Relaxed structures from a DFT study of the coincidence interface of B20 CoSi(001) with O-terminated α-quartz SiO2(0001)

They can include metastable forms and reference structures, such as a clean host or a free molecule. Learned potentials proposed many of the starting structures, and made any amorphous part.

A slab (Co65O84Si100), relaxed in r2SCAN with the first 21 atoms held:
249
Lattice="8.7644 0 0 -4.3822 17.5288 0 0 0 31.2705" pbc="T T F"
Si 1.695 1.97 24.104
Si 6.077 4.474 24.104
Si 1.695 6.979 24.104
Si 6.077 9.483 24.104
Si 1.695 11.987 24.104
Si -2.687 14.491 24.104
Si 1.695 16.995 24.104
O 1.939 0.484 24.743
O 6.322 2.988 24.743
O 1.939 5.492 24.743
O 6.322 7.996 24.743
O 1.939 10.5 24.743
O -2.443 13.004 24.743
O 1.939 15.508 24.743
O 5.561 0.484 25.271
O 1.179 2.988 25.271
O 5.561 5.492 25.271
O 1.179 7.996 25.271
O 5.561 10.5 25.271
O 1.179 13.004 25.271
O -3.204 15.508 25.271
Co 0.818 1.499 6.735
Co 5.203 1.499 6.731
Si 1.635 3.68 6.661
Si 6.019 3.685 6.664
Co 0.832 5.894 6.7
Co 5.214 5.896 6.705
Si 1.635 8.089 6.661
Si 6.018 8.092 6.667
Co 0.821 10.293 6.73
Co 5.203 10.298 6.739
Si -2.763 12.478 6.705
Si 1.625 12.478 6.707
Si -2.768 16.837 6.707
Si 1.617 16.835 6.705
Co -3.584 14.665 6.761
Co 0.805 14.662 6.764
Si 3.016 1.565 7.302
Si 7.394 1.57 7.302
Si -1.356 5.957 7.271
Si 3.027 5.956 7.265
Si -1.366 10.352 7.304
Si 3.014 10.353 7.292
Si -1.384 14.728 7.312
Si 2.995 14.723 7.324
Co -0.515 3.722 7.496
Co 3.865 3.719 7.491
Co -0.516 8.119 7.501
Co 3.864 8.114 7.504
Co -0.532 12.503 7.543
Co -0.537 16.877 7.539
Co 3.841 16.877 7.546
Co 3.849 12.5 7.56
Co 6.102 0.249 8.831
Co 1.718 0.262 8.827
Si 0.844 2.409 8.815
Si 5.228 2.409 8.806
Co 1.741 4.63 8.772
Co 6.121 4.628 8.783
Si 0.858 6.791 8.781
Si 5.237 6.786 8.787
Co 1.739 9.024 8.791
Co 6.098 9.026 8.798
Si 0.843 11.186 8.819
Si 5.232 11.182 8.837
Co -2.672 13.418 8.832
Si -3.566 15.571 8.85
Si 0.836 15.569 8.846
Co 1.722 13.404 8.853
Si -0.513 4.616 9.592
Si 3.875 4.604 9.592
Co -1.394 6.842 9.638
Si -0.537 9.002 9.604
Si 3.867 8.991 9.618
Si -0.525 13.395 9.636
Si 3.843 0.228 9.671
Si 8.218 0.228 9.669
Co 2.989 2.444 9.686
Co 7.364 2.47 9.672
Co 2.995 6.844 9.652
Co -1.398 11.24 9.716
Co 2.957 11.238 9.699
Si 3.853 13.378 9.664
Co 2.959 15.631 9.715
Co -1.417 15.652 9.682
Co 5.179 1.534 10.933
Co 0.821 5.928 10.927
Co 5.197 5.93 10.932
Co 0.81 10.26 10.92
Co 0.748 1.556 10.959
Si 6.079 3.741 11.049
Si 1.681 3.756 10.986
Si 1.685 8.136 11.001
Si 6.063 8.165 10.985
Co 5.162 10.296 10.977
Si -2.745 12.546 11.039
Co -3.63 14.735 11.003
Co 0.809 14.706 10.975
Si -2.741 16.939 11.065
Si 1.645 16.963 11.149
Si 1.635 12.501 11.194
Si -1.385 14.691 11.685
Co -0.421 3.802 11.816
Co 3.933 3.757 11.775
Si -1.301 6.021 11.794
Si 3.047 5.97 11.787
Co -0.447 8.125 11.826
Si 2.993 10.302 11.781
Si 2.943 14.666 11.785
Si 3.134 1.615 11.911
Si 7.388 1.551 11.865
Co 3.905 8.089 11.913
Si -1.223 10.43 11.932
Co 3.896 12.48 11.854
Co -0.553 12.619 11.868
Co 3.863 16.918 11.943
Co -0.478 16.853 12.053
Co 1.675 0.388 13.065
Co 1.708 4.682 13.105
Co 6.172 4.738 13.066
Co 6.156 9.07 13.063
Si 5.307 6.817 13.201
Co 1.745 8.941 13.206
Co -2.769 13.382 13.158
Co 1.663 15.918 13.248
Si 0.823 6.828 13.289
Co 0.699 11.14 13.269
Si 5.236 11.122 13.292
Co 5.541 0.794 13.429
Si 0.789 2.472 13.358
Co 1.923 13.329 13.426
Si -2.656 15.701 13.531
Co 7.193 2.703 13.716
Co -0.479 14.644 13.702
Co 3.968 15.037 13.65
Si 4.035 4.688 13.784
Co 2.941 11.084 13.832
Co 3.074 2.527 13.952
Co -1.318 7.015 14.01
Si 4.019 9.042 14.024
Si -0.519 9.171 14.011
Si -0.499 4.754 14.052
Co 2.978 6.703 14.078
Si 3.166 17.39 14.097
Si -0.927 12.491 14.209
Si 3.533 0.176 14.296
Si 4.072 12.95 14.404
Si 1.638 14.702 15.13
Si 1.601 9.985 15.206
Si 5.719 2.058 15.256
Si 1.893 5.121 15.268
O 3.972 8.065 15.431
O 8.239 0.122 15.562
O 0.212 4.953 15.732
O -1.319 12.006 15.743
O 0.1 14.951 15.743
O 4.253 2.64 15.797
O -0.033 9.784 15.763
O -1.182 17.151 15.821
O -1.585 6.807 15.854
O 4.352 12.806 16.005
O 2.491 14.607 16.503
O 6.59 1.832 16.622
O 2.538 4.445 16.571
O 2.304 9.602 16.619
Si -0.676 5.968 16.844
Si -0.661 10.982 16.817
Si -0.547 16.035 16.831
Si 7.914 0.916 16.968
Si 3.522 8.577 16.957
Si 3.662 3.429 17.137
Si 3.626 13.652 17.189
O 0.415 1.78 17.466
O 0.541 11.745 17.542
O 0.489 6.804 17.56
O 4.732 9.363 17.611
O 0.609 16.792 17.622
O 4.843 4.275 17.755
O 7.361 4.955 17.844
O 3 7.356 17.845
O -1.611 10.182 17.785
O -1.557 15.226 17.767
O 4.702 14.604 17.862
O 2.949 2.345 18.046
O 3.119 17.384 18.092
O 2.957 12.583 18.164
Si 1.508 1.935 18.691
Si 1.658 6.944 18.694
Si 5.934 9.582 18.682
Si 6.1 4.493 18.766
Si 1.589 11.997 18.793
Si -2.715 14.615 18.756
Si 1.723 16.951 18.804
O 6.329 8.174 19.341
O -2.389 13.117 19.264
O 1.759 0.514 19.369
O 1.924 5.522 19.369
O 6.416 3.089 19.463
O 1.911 10.584 19.451
O 1.937 15.515 19.462
O 1.054 3.082 19.712
O 1.243 8.086 19.73
O 5.625 0.585 19.792
O 5.699 5.662 19.771
O 5.524 10.68 19.757
O 0.995 13.086 19.807
O -2.988 15.556 20.006
Si 1.42 4.46 20.511
Si 5.908 7.092 20.508
Si -2.875 12.097 20.471
Si 5.887 1.995 20.562
Si 1.463 9.475 20.557
Si 1.38 14.472 20.586
Si -2.909 17.045 20.625
O 4.526 12.608 21.142
O 4.486 2.477 21.172
O 0.06 5.005 21.16
O 4.501 7.519 21.152
O 0.066 9.935 21.195
O 0.007 15.055 21.174
O -4.322 17.449 21.258
O 2.64 4.28 21.529
O -1.655 11.902 21.49
O 7.06 1.843 21.632
O -1.65 6.971 21.551
O 2.667 9.338 21.593
O 2.578 14.293 21.627
O -1.671 17.067 21.643
Si 3.785 3.421 22.313
Si -0.596 5.98 22.305
Si 3.8 8.43 22.325
Si -0.593 10.96 22.296
Si 3.781 13.451 22.334
Si -0.614 16.034 22.332
Si 8.175 0.926 22.371
O 0.581 1.89 22.895
O 4.931 4.38 22.907
O 0.584 6.893 22.893
O 4.946 9.387 22.909
O 0.58 11.89 22.883
O 4.908 14.422 22.939
O 0.602 16.921 22.886
O 3.066 2.505 23.408
O 7.408 5.059 23.368
O 3.074 7.491 23.396
O -1.352 10.073 23.387
O 3.085 12.477 23.398
O -1.356 15.092 23.389
O 7.465 0.022 23.476

A slab (Co65O84Si100), relaxed in r2SCAN with the first 21 atoms held:
249
Lattice="8.7644 0 0 -4.3822 17.5288 0 0 0 31.2705" pbc="T T F"
Si 1.695 1.97 24.104
Si 6.077 4.474 24.104
Si 1.695 6.979 24.104
Si 6.077 9.483 24.104
Si 1.695 11.987 24.104
Si -2.687 14.491 24.104
Si 1.695 16.995 24.104
O 1.939 0.484 24.743
O 6.322 2.988 24.743
O 1.939 5.492 24.743
O 6.322 7.996 24.743
O 1.939 10.5 24.743
O -2.443 13.004 24.743
O 1.939 15.508 24.743
O 5.561 0.484 25.271
O 1.179 2.988 25.271
O 5.561 5.492 25.271
O 1.179 7.996 25.271
O 5.561 10.5 25.271
O 1.179 13.004 25.271
O -3.204 15.508 25.271
Co 0.743 0.356 6.631
Si 1.552 2.552 6.57
Si 5.94 2.551 6.585
Co 0.738 4.775 6.629
Co 5.123 4.775 6.644
Si 1.542 6.97 6.616
Si 5.922 6.968 6.626
Si -2.837 15.676 6.625
Si 1.555 15.683 6.638
Co 5.135 0.355 6.653
Co 0.728 9.166 6.705
Co 5.107 9.162 6.711
Si 1.544 11.333 6.679
Si 5.917 11.326 6.683
Co 0.736 13.507 6.716
Co 5.108 13.503 6.704
Si 2.942 0.421 7.202
Si 7.326 0.423 7.225
Si 2.934 4.836 7.189
Si 7.319 4.833 7.205
Si -1.46 9.22 7.274
Si 2.922 9.22 7.26
Si -1.458 13.571 7.27
Si 2.927 13.572 7.284
Co -0.596 2.587 7.414
Co 3.787 2.586 7.399
Co -0.612 6.995 7.455
Co 3.768 6.996 7.464
Co -0.614 11.359 7.516
Co 3.762 11.354 7.542
Co -0.598 15.721 7.464
Co 3.776 15.72 7.48
Si 0.773 1.264 8.711
Si 5.155 1.266 8.724
Co 1.647 3.505 8.678
Co 6.036 3.497 8.702
Si 0.757 5.668 8.721
Si 5.139 5.661 8.73
Co -2.735 16.642 8.72
Co 1.646 7.897 8.753
Co 6.005 7.891 8.763
Si 5.123 10.038 8.824
Si 0.767 10.057 8.804
Co -2.757 12.262 8.806
Co 1.656 12.265 8.819
Si 0.773 14.427 8.785
Si 5.131 14.41 8.789
Co 1.667 16.639 8.759
Si -0.597 3.479 9.509
Si 3.783 3.481 9.483
Co 2.909 1.308 9.552
Co 7.296 1.327 9.585
Co 2.88 5.724 9.58
Co 7.269 5.718 9.591
Si -0.618 7.863 9.571
Si 3.761 7.873 9.593
Si -0.611 12.228 9.631
Co -1.491 14.457 9.618
Si -0.607 16.629 9.566
Si 3.788 16.612 9.587
Co -1.507 10.09 9.669
Co 2.882 10.118 9.719
Si 3.758 12.231 9.673
Co 2.897 14.483 9.681
Co 0.718 4.783 10.846
Co 0.725 0.412 10.86
Co 5.155 0.4 10.861
Si 1.614 2.623 10.885
Si 5.984 2.606 10.95
Co 5.1 4.78 10.852
Co 0.728 9.144 10.876
Co 0.763 13.56 10.892
Si -2.784 15.798 10.926
Si 5.959 7.025 10.971
Si 1.617 7.052 11.011
Co 5.033 9.178 10.982
Si -2.831 11.396 11.014
Co 5.04 13.561 10.952
Si 1.626 15.805 11.089
Si 1.615 11.423 11.167
Co 3.826 2.611 11.645
Si 2.946 4.783 11.645
Co -0.501 2.617 11.73
Si 7.338 4.844 11.707
Co -0.566 15.781 11.732
Si 3.112 0.508 11.836
Si 7.361 0.508 11.781
Co -0.532 7.015 11.805
Co 3.813 6.981 11.804
Si -1.336 9.208 11.821
Co -0.554 11.401 11.844
Si -1.35 13.602 11.755
Co 3.89 15.755 11.845
Si 2.873 9.201 11.935
Si 2.901 13.659 11.906
Co 3.797 11.321 12.106
Co -2.633 16.725 12.949
Co 6.04 3.499 13.01
Co -2.693 12.308 13.031
Co 1.598 3.478 13.053
Si 0.754 5.698 13.118
Co 5.965 7.847 13.052
Co 1.121 10.255 13.141
Si 0.869 1.281 13.176
Si 5.134 5.577 13.244
Si 5.313 10.02 13.227
Co 0.909 14.651 13.177
Co 1.893 16.75 13.203
Si -3.476 14.485 13.31
Co 4.91 1.23 13.41
Co 1.728 7.839 13.389
Co 1.778 12.471 13.541
Si 3.865 3.408 13.71
Co 7.471 1.459 13.843
Si -0.565 3.596 13.816
Co 2.88 5.534 13.753
Co 7.321 5.674 13.813
Co -1.351 10.014 13.847
Co -1.32 14.482 13.752
Co 3.178 14.695 13.988
Si -0.5 16.753 14.022
Si -0.579 12.225 14.102
Si 4.04 12.477 14.134
Si 3.892 7.474 14.224
Si -0.647 7.835 14.162
Si 4.132 16.817 14.197
Si 1.608 9.401 15.099
Si 1.846 4.343 15.237
Si 1.357 13.944 15.239
Si 5.654 1.553 15.355
O -0.922 6.743 15.499
O -1 11.466 15.558
O -0.943 16.5 15.609
O 4.349 12.272 15.737
O 4.392 7.568 15.782
O -4.244 17.015 15.811
O 7.21 1.37 15.887
O 2.914 9.613 16.048
O 2.794 14.305 16.044
O 2.873 3.393 16.056
O 0.431 9.439 16.245
O 0.684 4.776 16.282
O 0.259 14.32 16.368
O 4.946 2.032 16.692
Si -0.417 5.869 16.817
Si 8.322 0.583 16.862
Si 3.737 8.516 16.94
Si -0.362 10.715 16.876
Si 3.839 13.313 16.892
Si -0.374 15.723 16.927
Si 3.872 3.084 17.295
O 0.628 1.659 17.408
O 7.159 5.046 17.518
O 4.998 14.244 17.467
O 0.738 16.727 17.51
O 0.637 11.766 17.559
O 4.65 4.404 17.738
O 4.852 9.313 17.726
O 0.29 6.9 17.8
O 2.819 7.586 17.867
O -1.47 10.163 17.861
O 3.081 12.514 18.04
O -1.474 15.312 17.999
O 3.188 17.407 18.073
O 3.035 2.343 18.406
Si 6.02 4.606 18.615
Si -2.731 14.55 18.695
Si 1.52 1.917 18.782
Si 1.59 7.032 18.775
Si 6.065 9.6 18.752
Si 1.725 11.979 18.759
Si 1.772 16.985 18.751
O 6.354 3.189 19.312
O 1.925 5.564 19.341
O 1.99 10.55 19.424
O -2.343 13.15 19.371
O 1.66 0.507 19.486
O 6.472 8.234 19.473
O 1.959 15.587 19.488
O 5.639 0.67 19.654
O 0.941 3.129 19.66
O 5.746 5.755 19.676
O 5.596 10.71 19.79
O 1.206 13.091 19.782
O -3.352 15.536 19.79
O 1.225 8.086 19.911
Si 5.93 2.069 20.448
Si 1.416 4.48 20.468
Si 5.927 7.122 20.533
Si -2.866 12.114 20.532
Si 1.486 9.53 20.6
Si 1.462 14.487 20.583
Si -3.032 16.908 20.605
O 4.489 7.55 21.124
O 4.564 2.488 21.171
O 0.08 5.038 21.16
O 0.084 10.049 21.179
O 4.496 12.59 21.151
O 0.056 14.948 21.193
O 4.386 17.341 21.342
O 7.158 1.883 21.457
O 2.655 4.232 21.453
O -1.736 16.8 21.54
O -1.711 6.92 21.643
O -1.691 11.952 21.603
O 2.676 9.417 21.657
O 2.635 14.362 21.653
Si 8.166 0.952 22.334
Si 3.801 3.413 22.287
Si -0.596 5.961 22.331
Si 3.799 8.446 22.321
Si -0.6 10.993 22.331
Si 3.793 13.461 22.344
Si -0.598 15.934 22.321
O 0.59 1.884 22.878
O 4.922 4.391 22.909
O 0.565 6.897 22.917
O 4.96 9.383 22.907
O 0.574 11.925 22.906
O 4.943 14.424 22.917
O 0.575 16.882 22.885
O 3.061 2.502 23.378
O 7.438 5.007 23.388
O 3.067 7.489 23.377
O -1.332 10.057 23.4
O 3.084 12.499 23.411
O -1.314 15.035 23.431
O 7.397 0.135 23.464

A slab (Co65O84Si100), relaxed in r2SCAN with the first 21 atoms held:
249
Lattice="8.7644 0 0 -4.3822 17.5288 0 0 0 31.2705" pbc="T T F"
Si 1.695 1.97 24.104
Si 6.077 4.474 24.104
Si 1.695 6.979 24.104
Si 6.077 9.483 24.104
Si 1.695 11.987 24.104
Si -2.687 14.491 24.104
Si 1.695 16.995 24.104
O 1.939 0.484 24.743
O 6.322 2.988 24.743
O 1.939 5.492 24.743
O 6.322 7.996 24.743
O 1.939 10.5 24.743
O -2.443 13.004 24.743
O 1.939 15.508 24.743
O 5.561 0.484 25.271
O 1.179 2.988 25.271
O 5.561 5.492 25.271
O 1.179 7.996 25.271
O 5.561 10.5 25.271
O 1.179 13.004 25.271
O -3.204 15.508 25.271
Co 0.809 0.401 6.627
Co 5.198 0.398 6.646
Si 1.619 2.594 6.577
Si 6.006 2.591 6.59
Co 0.809 4.811 6.642
Si 1.614 6.999 6.628
Si 5.993 6.996 6.628
Si -2.781 11.353 6.647
Si -2.774 15.721 6.605
Si 1.619 15.725 6.616
Co 5.192 4.808 6.651
Co 0.801 9.187 6.699
Co 5.176 9.185 6.697
Si 1.613 11.358 6.654
Co 0.803 13.544 6.68
Co 5.172 13.543 6.668
Si 3.007 0.465 7.198
Si 7.391 0.464 7.218
Si 3.004 4.869 7.203
Si 7.387 4.866 7.212
Si -1.393 13.608 7.228
Si -1.39 9.244 7.26
Si 2.992 9.248 7.263
Si 2.992 13.607 7.25
Co -0.53 2.624 7.419
Co 3.853 2.625 7.409
Co -0.536 15.763 7.44
Co -0.54 7.023 7.466
Co 3.838 7.024 7.478
Co -0.545 11.386 7.48
Co 3.832 11.385 7.514
Co 3.838 15.761 7.457
Si 0.838 1.3 8.714
Si 5.218 1.298 8.723
Co 1.713 3.54 8.691
Co 6.102 3.529 8.711
Si 0.832 5.701 8.737
Si 5.21 5.693 8.739
Co -2.67 16.681 8.706
Co 1.729 16.672 8.742
Co 1.718 7.933 8.769
Co 6.08 7.924 8.763
Si 0.83 10.09 8.794
Si 5.199 10.07 8.804
Co -2.692 12.299 8.757
Co 1.717 12.303 8.784
Si -3.573 14.447 8.753
Si 0.837 14.463 8.75
Si -0.525 3.507 9.516
Si 3.845 3.516 9.501
Co 2.975 1.344 9.561
Co 7.358 1.352 9.581
Co -1.424 5.738 9.593
Co 2.959 5.763 9.606
Si -0.552 7.9 9.581
Si 3.84 7.906 9.605
Si -0.554 12.278 9.569
Si 3.823 12.271 9.63
Co -1.433 14.505 9.577
Si 3.852 16.641 9.573
Si -0.543 16.662 9.552
Co -1.426 10.113 9.652
Co 2.945 10.148 9.694
Co 2.957 14.516 9.658
Co 0.787 0.44 10.86
Co 5.21 0.424 10.859
Si 6.039 2.625 10.947
Si 1.682 2.657 10.897
Co 0.804 4.82 10.869
Co 5.164 4.813 10.867
Co 0.801 9.183 10.898
Co 0.815 13.592 10.854
Co 5.113 13.605 10.904
Si -2.724 15.825 10.914
Si 1.697 7.086 11.012
Si 6.045 7.062 10.969
Co 5.127 9.203 10.951
Si -2.759 11.427 10.969
Si 1.67 11.478 11.139
Si 1.683 15.816 11.069
Co -0.445 2.626 11.722
Co 3.884 2.648 11.675
Si 3.024 4.848 11.7
Si 7.401 4.841 11.688
Co -0.544 11.443 11.744
Si -1.311 13.63 11.701
Co -0.5 15.805 11.729
Si 3.159 0.531 11.828
Si 7.415 0.512 11.773
Co -0.452 7.029 11.788
Co 3.946 15.767 11.829
Co 3.903 7.049 11.874
Si -1.204 9.32 11.934
Si 2.959 9.296 11.88
Co 3.891 11.437 11.911
Si 2.972 13.66 11.904
Co -2.581 16.737 12.945
Co 6.079 3.506 13.006
Co 6.207 7.961 13.026
Co -2.667 12.322 12.992
Co 1.689 3.513 13.082
Si 0.831 5.715 13.114
Co 0.937 10.311 13.122
Si 0.917 1.303 13.181
Si 5.211 5.627 13.213
Co 0.951 14.591 13.151
Co 1.918 16.73 13.171
Co 1.667 7.929 13.332
Si 5.371 10.093 13.294
Si -3.451 14.464 13.305
Co 4.942 1.222 13.414
Co 1.911 12.42 13.57
Si 3.934 3.465 13.741
Co -1.273 14.471 13.705
Co 7.506 1.448 13.833
Si -0.507 3.572 13.795
Co -1.386 5.646 13.769
Co 2.95 5.657 13.819
Si 4.065 7.962 14.029
Co 3.201 10.141 13.968
Si -0.564 12.106 14.041
Co 3.215 14.695 13.974
Si -0.462 16.743 14.024
Si -0.575 7.681 14.152
Si 4.148 12.294 14.226
Si 4.175 16.815 14.185
Si 1.328 9.366 15.095
Si 1.841 4.316 15.209
Si 1.383 13.923 15.216
Si 5.673 1.567 15.353
O -0.918 6.692 15.531
O 4.276 7.583 15.633
O -1.012 11.655 15.563
O -0.908 16.474 15.605
O 4.49 12.362 15.84
O -4.219 17.012 15.805
O 7.227 1.361 15.874
O 2.947 3.45 16.024
O 2.703 9.579 16.03
O 2.822 14.336 15.998
O 0.163 9.448 16.219
O 0.728 4.765 16.3
O 0.3 14.299 16.36
O 4.978 2.05 16.699
Si -0.416 5.811 16.84
Si 8.331 0.571 16.854
Si 3.625 8.462 16.856
Si -0.52 10.802 16.857
Si 3.833 13.381 16.924
Si -0.355 15.689 16.926
Si 3.893 3.094 17.295
O 0.627 1.656 17.404
O 7.168 4.955 17.505
O 0.734 16.707 17.529
O 0.553 11.706 17.624
O 4.912 14.35 17.573
O 4.705 9.277 17.673
O 4.65 4.411 17.776
O 2.742 7.482 17.753
O -1.692 10.283 17.784
O 0.222 6.85 17.861
O 2.99 12.552 17.99
O -1.467 15.262 17.981
O 3.189 17.398 18.062
O 3.025 2.345 18.371
Si 6.034 4.584 18.632
Si 5.916 9.623 18.699
Si -2.723 14.552 18.73
Si 1.52 1.911 18.775
Si 1.565 6.994 18.77
Si 1.68 11.984 18.765
Si 1.782 16.972 18.755
O 6.352 3.171 19.336
O -2.372 13.113 19.346
O 1.931 5.545 19.353
O 6.401 8.272 19.408
O 2.022 10.577 19.444
O 1.676 0.498 19.474
O 1.983 15.574 19.492
O 5.65 0.652 19.666
O 0.943 3.112 19.668
O 5.799 5.766 19.664
O 5.447 10.706 19.768
O 1.172 13.097 19.796
O 1.276 8.099 19.873
O -3.264 15.525 19.873
Si 5.922 2.05 20.466
Si 1.412 4.464 20.479
Si 5.941 7.148 20.502
Si -2.91 12.089 20.513
Si 1.513 9.533 20.594
Si 1.446 14.493 20.588
Si -3.006 16.934 20.632
O 4.504 7.533 21.126
O 4.547 2.47 21.172
O 0.075 5.034 21.158
O 0.104 10.025 21.179
O 4.483 12.616 21.155
O 0.038 14.988 21.172
O 4.391 17.362 21.333
O 7.141 1.881 21.486
O 2.648 4.221 21.466
O -1.666 6.973 21.588
O -1.71 11.883 21.551
O -1.724 16.875 21.589
O 2.693 9.403 21.656
O 2.604 14.364 21.676
Si 8.166 0.954 22.345
Si 3.799 3.402 22.293
Si -0.597 5.983 22.313
Si 3.81 8.431 22.322
Si -0.598 10.973 22.318
Si -0.601 15.957 22.326
Si 3.78 13.475 22.354
O 0.588 1.891 22.88
O 4.922 4.38 22.908
O 0.574 6.9 22.908
O 4.968 9.375 22.902
O 0.564 11.919 22.904
O 4.93 14.436 22.929
O 0.584 16.888 22.885
O 3.066 2.493 23.388
O 7.413 5.043 23.365
O 3.074 7.48 23.379
O -1.329 10.049 23.399
O 3.083 12.498 23.414
O -1.32 15.036 23.416
O 7.409 0.123 23.472
